Relaxed structures: LaFAt2

In LaFAt2, every F atom was replaced by H or Cl. Each began in the structure of LaFAt2, and the atoms and the lattice relaxed within its symmetry.

LaFAt2 (R3m), relaxed in rev-vdW-DF2 (VASP):
{"group": "R3m", "cell": {"a": 4.31, "c": 24.363}, "sites": [["At", "3a", 0, 0, 0.2376], ["At", "3a", 0, 0, 0.4294], ["F", "3a", 0, 0, 0.6668], ["La", "3a", 0, 0, 0.0001]]}

LaFAt2 (R3m), relaxed in vdW-DF2 (VASP):
{"group": "R3m", "cell": {"a": 4.454, "c": 25.414}, "sites": [["At", "3a", 0, 0, 0.2392], ["At", "3a", 0, 0, 0.4278], ["F", "3a", 0, 0, 0.6668], ["La", "3a", 0, 0, 0.0001]]}

LaHAt2 (R3m), relaxed in rev-vdW-DF2 (VASP):
{"group": "R3m", "cell": {"a": 4.248, "c": 24.056}, "sites": [["At", "3a", 0, 0, 0.2386], ["At", "3a", 0, 0, 0.4284], ["H", "3a", 0, 0, 0.6669], ["La", "3a", 0, 0, 0.0001]]}

LaHAt2 (R3m), relaxed in r2SCAN+D3(BJ) (VASP):
{"group": "R3m", "cell": {"a": 4.262, "c": 24.2}, "sites": [["At", "3a", 0, 0, 0.2393], ["At", "3a", 0, 0, 0.4277], ["H", "3a", 0, 0, 0.6668], ["La", "3a", 0, 0, 0.0001]]}

LaHAt2 (R3m), relaxed in vdW-DF2 (VASP):
{"group": "R3m", "cell": {"a": 4.404, "c": 25.227}, "sites": [["At", "3a", 0, 0, 0.24], ["At", "3a", 0, 0, 0.427], ["H", "3a", 0, 0, 0.6668], ["La", "3a", 0, 0, 0.0001]]}

LaClAt2 (R3m), relaxed in rev-vdW-DF2 (VASP):
{"group": "R3m", "cell": {"a": 4.865, "c": 22.873}, "sites": [["At", "3a", 0, 0, 0.5706], ["At", "3a", 0, 0, 0.7623], ["Cl", "3a", 0, 0, 0.3333], ["La", "3a", 0, 0, 0.9998]]}

LaClAt2 (R3m), relaxed in r2SCAN+D3(BJ) (VASP):
{"group": "R3m", "cell": {"a": 4.871, "c": 23.114}, "sites": [["At", "3a", 0, 0, 0.2383], ["At", "3a", 0, 0, 0.4287], ["Cl", "3a", 0, 0, 0.6667], ["La", "3a", 0, 0, 0.0001]]}

LaClAt2 (R3m), relaxed in vdW-DF2 (VASP):
{"group": "R3m", "cell": {"a": 5.015, "c": 23.997}, "sites": [["At", "3a", 0, 0, 0.2384], ["At", "3a", 0, 0, 0.4287], ["Cl", "3a", 0, 0, 0.6666], ["La", "3a", 0, 0, 0.0002]]}

LaHAt2 (R3m), held on the lattice of LaFAt2, relaxed in HSE06+D3 (VASP):
{"group": "R3m", "cell": {"a": 4.316, "c": 24.826}, "sites": [["At", "3a", 0, 0, 0.243], ["At", "3a", 0, 0, 0.4239], ["H", "3a", 0, 0, 0.6668], ["La", "3a", 0, 0, 0.0001]]}

LaHAt2 (R3m), held on the lattice of LaFAt2, relaxed in rev-vdW-DF2 (VASP):
{"group": "R3m", "cell": {"a": 4.31, "c": 24.361}, "sites": [["At", "3a", 0, 0, 0.5734], ["At", "3a", 0, 0, 0.7596], ["H", "3a", 0, 0, 0.3332], ["La", "3a", 0, 0, 0.9999]]}

LaHAt2 (R3m), held on the lattice of LaFAt2, relaxed in r2SCAN+D3(BJ) (VASP):
{"group": "R3m", "cell": {"a": 4.315, "c": 24.482}, "sites": [["At", "3a", 0, 0, 0.5738], ["At", "3a", 0, 0, 0.7592], ["H", "3a", 0, 0, 0.3331], ["La", "3a", 0, 0, 0.9999]]}

LaHAt2 (R3m), held on the lattice of LaFAt2, relaxed in vdW-DF2 (VASP):
{"group": "R3m", "cell": {"a": 4.453, "c": 25.416}, "sites": [["At", "3a", 0, 0, 0.5741], ["At", "3a", 0, 0, 0.7588], ["H", "3a", 0, 0, 0.3333], ["La", "3a", 0, 0, 0.9999]]}
